Relaxed surfaces of KMo5S8Se2 (P-1)

Miller indices refer to the conventional cell with roughly a = 8.6 Å, b = 12.0 Å, c = 8.6 Å, alpha = 104.5°, beta = 90.2°, gamma = 116.4°. A slab's termination, or an adsorbate's site, needn't be the most stable one. Unless it was free, the lattice is the bulk crystal's, which may come from another functional.

A (001) slab with H added as an adsorbate (1 H, 4 K, 20 Mo, 32 S and 8 Se atoms), relaxed in RPBE with the first 32 atoms held:
65
Lattice="8.7933 0 0 3.429 10.9196 0 0 0 32.2312" pbc="T T F"
K 9.545 6.991 6.857
S 6.934 0.205 8.902
S 9.372 2.402 8.903
S 2.955 4.585 8.942
S 5.43 6.699 8.916
S 7.916 8.935 8.931
Se 4.747 9.998 9.115
Se 6.181 3.437 9.165
S 3.786 1.301 9.329
S 8.625 5.647 9.438
S 11.076 7.815 9.386
Mo 7.754 1.76 10.548
Mo 6.221 8.273 10.534
Mo 1.332 3.934 10.597
Mo 3.77 6.116 10.597
Mo 8.746 10.56 10.565
Mo 1.677 1.17 10.678
Mo 4.044 3.344 10.726
Mo 6.467 5.47 10.71
Mo 9.006 7.771 10.742
Mo 11.467 9.927 10.69
S 8.006 3.811 11.941
S 4.169 8.227 11.908
S 6.594 10.375 11.852
Se 5.614 1.673 12.108
Se 10.481 6.048 12.156
S 8.841 0.536 12.339
S 7.31 7.101 12.334
S 2.43 2.707 12.374
S 4.865 4.906 12.376
S 9.791 9.338 12.359
K 5.687 9.061 14.752
K 9.373 4.015 14.957
S 2.949 1.562 17.335
S 5.357 3.723 17.332
S 7.825 5.921 17.341
S 10.231 8.025 17.316
S 3.869 10.348 17.464
Se 6.086 0.408 17.578
Se 4.652 7.008 17.596
S 8.559 2.674 17.84
S 2.182 4.788 17.751
S 7.091 9.199 17.811
Mo 1.391 1.072 19.038
Mo 3.705 3.131 19.001
Mo 6.172 5.291 18.96
Mo 8.595 7.493 19.013
Mo 10.924 9.519 19
Mo 6.364 2.479 19.108
Mo 2.53 6.856 19.119
Mo 3.996 0.361 19.161
Mo 8.955 4.777 19.153
Mo 4.984 9.129 19.17
S 7.949 0.786 20.174
S 4.055 5.211 20.315
S 6.481 7.396 20.324
Se 1.63 3.055 20.624
Se 8.94 9.565 20.592
S 7.242 4.073 20.738
S 4.786 1.931 20.801
S 9.686 6.306 20.818
S 3.335 8.423 20.781
S 5.779 10.687 20.821
H 8.011 0.649 21.524
K 5.623 5.896 22.848

A (001) slab with H added as an adsorbate (1 H, 4 K, 20 Mo, 32 S and 8 Se atoms), relaxed in RPBE with the first 32 atoms held:
65
Lattice="8.7933 0 0 3.429 10.9196 0 0 0 32.2312" pbc="T T F"
K 9.545 6.991 6.857
S 6.934 0.205 8.902
S 9.372 2.402 8.903
S 2.955 4.585 8.942
S 5.43 6.699 8.916
S 7.916 8.935 8.931
Se 4.747 9.998 9.115
Se 6.181 3.437 9.165
S 3.786 1.301 9.329
S 8.625 5.647 9.438
S 11.076 7.815 9.386
Mo 7.754 1.76 10.548
Mo 6.221 8.273 10.534
Mo 1.332 3.934 10.597
Mo 3.77 6.116 10.597
Mo 8.746 10.56 10.565
Mo 1.677 1.17 10.678
Mo 4.044 3.344 10.726
Mo 6.467 5.47 10.71
Mo 9.006 7.771 10.742
Mo 11.467 9.927 10.69
S 8.006 3.811 11.941
S 4.169 8.227 11.908
S 6.594 10.375 11.852
Se 5.614 1.673 12.108
Se 10.481 6.048 12.156
S 8.841 0.536 12.339
S 7.31 7.101 12.334
S 2.43 2.707 12.374
S 4.865 4.906 12.376
S 9.791 9.338 12.359
K 5.687 9.061 14.752
K 9.374 4.121 14.978
S 5.264 3.834 17.31
S 10.111 8.245 17.326
S 3.73 10.371 17.304
S 7.646 6.08 17.36
S 2.683 1.753 17.491
Se 4.48 7.101 17.529
Se 5.914 0.574 17.642
S 8.387 2.763 17.807
S 2.023 4.963 17.827
S 6.956 9.373 17.801
Mo 0.937 0.923 19.028
Mo 3.693 3.383 19.022
Mo 5.966 5.422 18.975
Mo 8.496 7.701 18.988
Mo 10.887 9.794 18.996
Mo 2.412 7.065 19.116
Mo 4.827 9.18 19.1
Mo 3.806 0.55 19.203
Mo 6.298 2.662 19.154
Mo 8.652 4.864 19.153
Se 1.441 3.133 20.347
S 6.342 7.533 20.279
S 7.768 0.935 20.425
S 3.902 5.371 20.395
Se 8.787 9.74 20.559
S 4.649 2.106 20.823
S 7.046 4.265 20.816
S 9.514 6.449 20.757
S 3.215 8.569 20.784
S 5.572 10.74 20.796
H 1.566 2.981 21.825
K 5.433 6.313 22.878

A (001) slab with OH added as an adsorbate (1 H, 4 K, 20 Mo, 1 O, 32 S and 8 Se atoms), relaxed in RPBE with the first 32 atoms held:
66
Lattice="8.7933 0 0 3.429 10.9196 0 0 0 32.2312" pbc="T T F"
K 9.545 6.991 6.857
S 6.934 0.205 8.902
S 9.372 2.402 8.903
S 2.955 4.585 8.942
S 5.43 6.699 8.916
S 7.916 8.935 8.931
Se 4.747 9.998 9.115
Se 6.181 3.437 9.165
S 3.786 1.301 9.329
S 8.625 5.647 9.438
S 11.076 7.815 9.386
Mo 7.754 1.76 10.548
Mo 6.221 8.273 10.534
Mo 1.332 3.934 10.597
Mo 3.77 6.116 10.597
Mo 8.746 10.56 10.565
Mo 1.677 1.17 10.678
Mo 4.044 3.344 10.726
Mo 6.467 5.47 10.71
Mo 9.006 7.771 10.742
Mo 11.467 9.927 10.69
S 8.006 3.811 11.941
S 4.169 8.227 11.908
S 6.594 10.375 11.852
Se 5.614 1.673 12.108
Se 10.481 6.048 12.156
S 8.841 0.536 12.339
S 7.31 7.101 12.334
S 2.43 2.707 12.374
S 4.865 4.906 12.376
S 9.791 9.338 12.359
K 5.687 9.061 14.752
K 9.325 4.066 14.979
S 5.305 3.642 17.322
S 10.25 8.108 17.328
S 2.833 1.578 17.386
S 7.743 5.955 17.444
S 3.845 10.346 17.383
Se 6.027 0.416 17.588
Se 4.613 6.986 17.606
S 2.134 4.809 17.806
S 7.063 9.235 17.825
S 8.511 2.677 17.865
Mo 3.651 3.121 19.028
Mo 6.012 5.15 18.987
Mo 8.675 7.603 19.017
Mo 10.998 9.667 19.009
Mo 1.213 0.995 19.057
Mo 6.358 2.441 19.131
Mo 2.508 6.906 19.133
Mo 4.915 9.124 19.147
Mo 3.928 0.387 19.183
Mo 8.891 4.801 19.191
S 6.444 7.368 20.132
S 7.88 0.811 20.374
S 4.006 5.22 20.363
Se 1.565 3.061 20.612
Se 8.898 9.604 20.609
S 4.749 1.924 20.829
S 7.203 4.051 20.763
S 9.664 6.353 20.825
S 3.31 8.46 20.792
S 5.708 10.662 20.821
O 6.587 7.271 21.858
H 7.312 7.899 22.06
K 5.372 5.098 23.057

A (001) slab (4 K, 20 Mo, 32 S and 8 Se atoms), relaxed in RPBE with the first 32 atoms held:
64
Lattice="8.7933 0 0 3.429 10.9196 0 0 0 32.2312" pbc="T T F"
K 9.545 6.991 6.857
S 6.934 0.205 8.902
S 9.372 2.402 8.903
S 2.955 4.585 8.942
S 5.43 6.699 8.916
S 7.916 8.935 8.931
Se 4.747 9.998 9.115
Se 6.181 3.437 9.165
S 3.786 1.301 9.329
S 8.625 5.647 9.438
S 11.076 7.815 9.386
Mo 7.754 1.76 10.548
Mo 6.221 8.273 10.534
Mo 1.332 3.934 10.597
Mo 3.77 6.116 10.597
Mo 8.746 10.56 10.565
Mo 1.677 1.17 10.678
Mo 4.044 3.344 10.726
Mo 6.467 5.47 10.71
Mo 9.006 7.771 10.742
Mo 11.467 9.927 10.69
S 8.006 3.811 11.941
S 4.169 8.227 11.908
S 6.594 10.375 11.852
Se 5.614 1.673 12.108
Se 10.481 6.048 12.156
S 8.841 0.536 12.339
S 7.31 7.101 12.334
S 2.43 2.707 12.374
S 4.865 4.906 12.376
S 9.791 9.338 12.359
K 5.687 9.061 14.752
K 9.317 4.025 14.987
S 2.758 1.584 17.393
S 5.241 3.693 17.363
S 7.721 5.942 17.401
S 10.171 8.138 17.353
S 3.808 10.338 17.354
Se 5.989 0.443 17.618
Se 4.551 6.99 17.57
S 2.072 4.812 17.819
S 7.03 9.23 17.783
S 8.438 2.669 17.884
Mo 3.566 3.11 19.039
Mo 6.016 5.254 18.984
Mo 8.574 7.58 19.023
Mo 10.995 9.699 19.003
Mo 1.133 0.95 19.054
Mo 2.473 6.927 19.13
Mo 4.911 9.105 19.126
Mo 3.845 0.356 19.182
Mo 6.282 2.468 19.159
Mo 8.821 4.78 19.196
S 3.957 5.224 20.344
S 6.41 7.386 20.282
S 7.815 0.817 20.403
Se 1.493 3.045 20.613
Se 8.853 9.604 20.566
S 4.671 1.911 20.826
S 7.119 4.098 20.788
S 9.606 6.347 20.817
S 3.293 8.452 20.783
S 5.66 10.633 20.827
K 5.505 6.044 22.868
